Relaxed structures: P42/mnm MgF2(110) on Fm-3m BaO(100)

4 cells of MgF2(110) on 5 of BaO(100), with [1-1-2] along [01-3]; the film is strained by +1.9% and −4.9% in the plane and −0.2% along its normal. The learned potential PET-MAD placed the film on the substrate, for up to three pairs of terminations. DFT then relaxed up to 6 Å on each side of the interface, with the rest of the substrate held and the rest of the film rigid, and the same atoms of each slab alone.

The interface (35 Ba, 96 F, 48 Mg and 35 O atoms), relaxed in r2SCAN+rVV10:
214
Lattice="3.9007 7.8013 0 -7.8013 3.9007 0 0 0 51.2" pbc="T T F"
Ba -3.901 3.9 6.645
Ba 0 3.9 6.645
Ba -3.901 7.8 6.645
Ba -0.001 7.8 6.645
Ba 3.9 7.8 6.645
O -1.955 1.942 6.783
O -5.856 5.843 6.783
O -1.955 5.843 6.783
O 1.946 5.843 6.783
O -1.955 9.743 6.783
O -0.007 0.004 9.316
O -3.908 3.905 9.316
O -0.007 3.905 9.316
O -3.908 7.806 9.316
O -0.007 7.806 9.316
Ba -1.947 1.954 9.374
Ba -5.848 5.855 9.374
Ba -1.947 5.855 9.374
Ba 1.953 5.855 9.374
Ba -1.947 9.755 9.374
Ba 0 0 12.155
O -1.95 1.95 12.155
Ba -3.901 3.901 12.155
Ba 0 3.901 12.155
O -5.851 5.851 12.155
O -1.95 5.851 12.155
O 1.95 5.851 12.155
Ba -3.901 7.801 12.155
Ba 0 7.801 12.155
O -1.95 9.752 12.155
O 0 0 14.913
Ba -1.95 1.95 14.913
O -3.901 3.901 14.913
O 0 3.901 14.913
Ba -5.851 5.851 14.913
Ba -1.95 5.851 14.913
Ba 1.95 5.851 14.913
O -3.901 7.801 14.913
O 0 7.801 14.913
Ba -1.95 9.752 14.913
Ba 0 0 17.671
O -1.95 1.95 17.671
Ba -3.901 3.901 17.671
Ba 0 3.901 17.671
O -5.851 5.851 17.671
O -1.95 5.851 17.671
O 1.95 5.851 17.671
Ba -3.901 7.801 17.671
Ba 0 7.801 17.671
O -1.95 9.752 17.671
Ba -5.828 5.846 20.424
Ba -1.946 5.852 20.409
Ba 1.947 5.855 20.424
Ba -1.944 1.967 20.472
O -7.793 3.902 20.511
O -3.841 3.932 20.526
O -0.051 3.953 20.522
O -3.832 7.75 20.517
O -0.04 7.766 20.523
Ba -1.943 9.734 20.472
O 2.028 5.841 22.925
O -5.873 5.853 22.922
O -2.001 9.711 23.05
O -1.875 1.988 23.058
Ba -7.786 3.9 23.131
Ba 0.111 3.876 23.243
Ba -3.943 3.833 23.305
Ba -3.995 7.829 23.257
Ba 0.065 7.869 23.293
O -1.908 5.837 24.001
F 1.916 3.851 25.514
F -4.996 4.704 25.641
F 0.924 6.845 25.636
F -0.054 9.681 25.668
Mg -1.901 5.829 25.906
F -3.568 6.954 26.418
F -2.588 3.995 26.579
F -0.332 4.676 26.58
F -4.484 9.842 26.605
Mg 1.473 5.331 26.717
Mg -5.351 6.289 26.71
F -1.596 1.036 26.805
F 0.609 1.815 26.79
F -1.324 7.604 26.776
Mg -4.37 3.365 26.89
Mg 0.475 8.242 26.895
Mg -1.031 2.916 26.993
Mg -2.902 8.689 27.003
F -2.28 10.55 27.014
Mg -3.882 11.664 27.072
F -5.778 7.782 28.091
F -3.822 1.928 28.205
F -4.852 4.886 28.156
F 1.071 6.761 28.16
F -0.987 2.873 28.892
F -1.969 5.789 28.885
F 3.873 7.75 28.947
F -2.979 8.708 28.9
F -5.528 2.991 30.12
Mg -1.47 4.384 30.138
Mg -4.851 4.845 30.136
F 0.336 4.917 30.137
F -6.505 5.915 30.115
Mg 0.975 6.768 30.139
Mg -2.418 7.22 30.135
Mg -5.833 7.758 30.117
F -0.65 7.873 30.131
Mg -0.487 1.43 30.229
F -3.238 3.742 30.193
F 2.616 5.699 30.178
F -4.218 6.687 30.196
F 1.64 8.617 30.181
Mg 0.014 9.709 30.177
Mg -3.402 10.179 30.229
F -0.96 2.881 31.453
F -1.935 5.807 31.453
F -2.91 8.732 31.453
F -3.885 11.658 31.453
F -4.857 4.834 32.142
F 0.994 6.784 32.142
F -5.832 7.759 32.142
F 0.019 9.71 32.142
F -1.615 1.041 33.419
F 0.674 1.798 33.413
Mg -0.958 2.883 33.416
Mg -4.371 3.37 33.416
F -2.59 3.967 33.419
F -0.301 4.724 33.413
Mg 1.48 5.321 33.416
Mg -1.933 5.808 33.416
Mg -5.346 6.296 33.416
F -3.566 6.892 33.419
F -1.276 7.649 33.413
Mg 0.505 8.246 33.416
Mg -2.909 8.734 33.416
F -4.541 9.818 33.419
F -2.251 10.575 33.413
Mg -3.884 11.659 33.416
F -4.86 4.832 34.69
F 0.991 6.782 34.69
F -5.836 7.757 34.69
F 0.015 9.708 34.69
F -0.956 2.883 35.379
F -1.931 5.809 35.379
F -2.907 8.734 35.379
F -3.882 11.66 35.379
Mg -0.47 1.42 36.653
F -5.516 2.991 36.656
F -3.227 3.749 36.65
Mg -1.446 4.345 36.653
Mg -4.859 4.833 36.653
F 0.335 4.942 36.656
F 2.624 5.699 36.65
F -6.491 5.917 36.656
F -4.202 6.674 36.65
Mg 0.992 6.783 36.653
Mg -2.421 7.271 36.653
Mg -5.834 7.758 36.653
F -0.64 7.867 36.656
F 1.649 8.624 36.65
Mg 0.017 9.709 36.653
Mg -3.396 10.196 36.653
F -0.96 2.881 37.927
F -1.935 5.807 37.927
F -2.91 8.732 37.927
F -3.885 11.658 37.927
F -4.857 4.834 38.616
F 0.994 6.784 38.616
F -5.832 7.759 38.616
F 0.019 9.71 38.616
Mg -4.371 3.37 39.849
Mg 1.48 5.321 39.849
Mg -5.346 6.296 39.849
Mg 0.504 8.246 39.849
F -1.619 1.036 39.907
F 0.677 1.802 39.907
F -2.594 3.962 39.907
F -0.298 4.727 39.907
F -3.569 6.888 39.907
F -1.273 7.653 39.907
F -4.544 9.813 39.907
F -2.248 10.578 39.907
Mg -0.959 2.882 39.95
Mg -1.934 5.807 39.95
Mg -2.91 8.733 39.95
Mg -3.885 11.658 39.95
F -4.856 4.834 41.143
F 0.995 6.784 41.143
F -5.831 7.759 41.143
F 0.02 9.71 41.143
F -0.962 2.882 41.923
F -1.937 5.808 41.923
F -2.912 8.733 41.923
F -3.887 11.659 41.923
Mg -4.86 4.833 43.04
Mg 0.991 6.784 43.04
Mg -5.835 7.759 43.04
Mg 0.016 9.709 43.04
Mg -0.472 1.423 43.348
F -5.48 3.001 43.259
F -3.264 3.74 43.28
Mg -1.447 4.349 43.348
F 0.371 4.951 43.259
F 2.587 5.691 43.28
F -6.455 5.926 43.259
F -4.239 6.666 43.28
Mg -2.422 7.274 43.348
F -0.604 7.877 43.259
F 1.612 8.616 43.28
Mg -3.397 10.2 43.348
F -0.955 2.887 44.482
F -1.93 5.812 44.482
F -2.905 8.738 44.482
F -3.88 11.663 44.482

The strained slab of P42/mnm MgF2(110) alone (96 F and 48 Mg atoms), relaxed in r2SCAN+rVV10:
144
Lattice="3.9007 7.8013 0 -7.8013 3.9007 0 0 0 32" pbc="T T F"
F -3.613 1.985 6.566
F -4.585 4.911 6.567
F 1.265 6.862 6.566
F -5.564 7.835 6.566
F 0.648 1.779 7.499
F -0.328 4.705 7.499
F -1.302 7.63 7.5
F -2.277 10.557 7.5
Mg -4.33 3.371 7.668
Mg 1.521 5.321 7.667
Mg -5.306 6.296 7.667
Mg 0.546 8.247 7.668
F -1.554 1.046 8.042
Mg -0.917 2.883 7.968
F -2.529 3.97 8.043
Mg -1.895 5.808 7.968
F -3.505 6.898 8.041
Mg -2.867 8.734 7.968
F -4.479 9.821 8.041
Mg -3.845 11.659 7.968
F 1.827 3.798 9.082
F -4.998 4.774 9.083
F 0.853 6.723 9.083
F -0.123 9.649 9.083
F -0.806 2.919 9.874
F -7.633 3.894 9.873
F -1.782 5.845 9.873
F -2.757 8.77 9.874
F -3.174 3.755 11.024
F 2.677 5.705 11.024
F -4.149 6.681 11.024
F 1.702 8.631 11.024
Mg -4.828 4.83 11.06
Mg 1.024 6.78 11.06
Mg -5.803 7.755 11.059
Mg 0.048 9.705 11.06
Mg -0.416 1.424 11.158
F -5.464 2.992 11.189
Mg -1.391 4.349 11.158
F 0.387 4.942 11.188
F -6.439 5.917 11.188
Mg -2.366 7.275 11.158
F -0.588 7.867 11.188
Mg -3.341 10.2 11.158
F -0.929 2.878 12.398
F -1.904 5.803 12.398
F -2.879 8.729 12.398
F -3.854 11.655 12.398
F -4.826 4.83 13.088
F 1.025 6.781 13.088
F -5.801 7.756 13.088
F 0.05 9.706 13.088
F -1.584 1.038 14.364
F 0.705 1.795 14.359
Mg -0.927 2.879 14.361
Mg -4.34 3.367 14.361
F -2.559 3.963 14.364
F -0.27 4.72 14.359
Mg 1.511 5.317 14.361
Mg -1.902 5.805 14.361
Mg -5.315 6.292 14.361
F -3.535 6.889 14.364
F -1.245 7.646 14.359
Mg 0.536 8.243 14.361
Mg -2.878 8.73 14.361
F -4.51 9.814 14.364
F -2.22 10.571 14.359
Mg -3.853 11.656 14.361
F -4.829 4.828 15.635
F 1.022 6.779 15.635
F -5.805 7.754 15.635
F 0.046 9.704 15.635
F -0.925 2.88 16.325
F -1.9 5.805 16.325
F -2.876 8.731 16.325
F -3.851 11.656 16.325
Mg -0.439 1.417 17.598
F -5.485 2.988 17.601
F -3.196 3.745 17.596
Mg -1.415 4.342 17.598
Mg -4.828 4.83 17.598
F 0.366 4.938 17.601
F 2.655 5.695 17.596
F -6.46 5.914 17.601
F -4.171 6.671 17.596
Mg 1.023 6.78 17.598
Mg -2.39 7.268 17.598
Mg -5.803 7.755 17.598
F -0.609 7.864 17.601
F 1.68 8.621 17.596
Mg 0.048 9.705 17.598
Mg -3.365 10.193 17.598
F -0.929 2.878 18.872
F -1.904 5.803 18.872
F -2.879 8.729 18.872
F -3.854 11.655 18.872
F -4.826 4.83 19.561
F 1.025 6.781 19.561
F -5.801 7.756 19.561
F 0.05 9.706 19.561
Mg -4.34 3.367 20.794
Mg 1.511 5.317 20.794
Mg -5.316 6.293 20.794
Mg 0.536 8.243 20.794
F -1.588 1.033 20.852
F 0.708 1.798 20.852
Mg -0.928 2.879 20.895
F -2.563 3.959 20.852
F -0.267 4.724 20.852
Mg -1.903 5.804 20.895
F -3.538 6.884 20.852
F -1.242 7.649 20.852
Mg -2.879 8.729 20.895
F -4.513 9.81 20.852
F -2.217 10.575 20.852
Mg -3.854 11.655 20.895
F -4.825 4.83 22.088
F 1.026 6.781 22.088
F -5.8 7.756 22.088
F 0.051 9.706 22.088
F -0.931 2.879 22.868
F -1.906 5.804 22.868
F -2.881 8.73 22.868
F -3.856 11.655 22.868
Mg -4.829 4.83 23.985
Mg 1.022 6.78 23.985
Mg -5.804 7.756 23.985
Mg 0.047 9.706 23.985
F -5.449 2.997 24.204
F -3.233 3.737 24.225
F 0.402 4.948 24.204
F 2.618 5.687 24.225
F -6.424 5.923 24.204
F -4.208 6.662 24.225
F -0.573 7.873 24.204
F 1.643 8.613 24.225
Mg -0.441 1.42 24.293
Mg -1.416 4.345 24.293
Mg -2.391 7.271 24.293
Mg -3.366 10.196 24.293
F -0.924 2.883 25.427
F -1.899 5.809 25.427
F -2.874 8.734 25.427
F -3.849 11.66 25.427
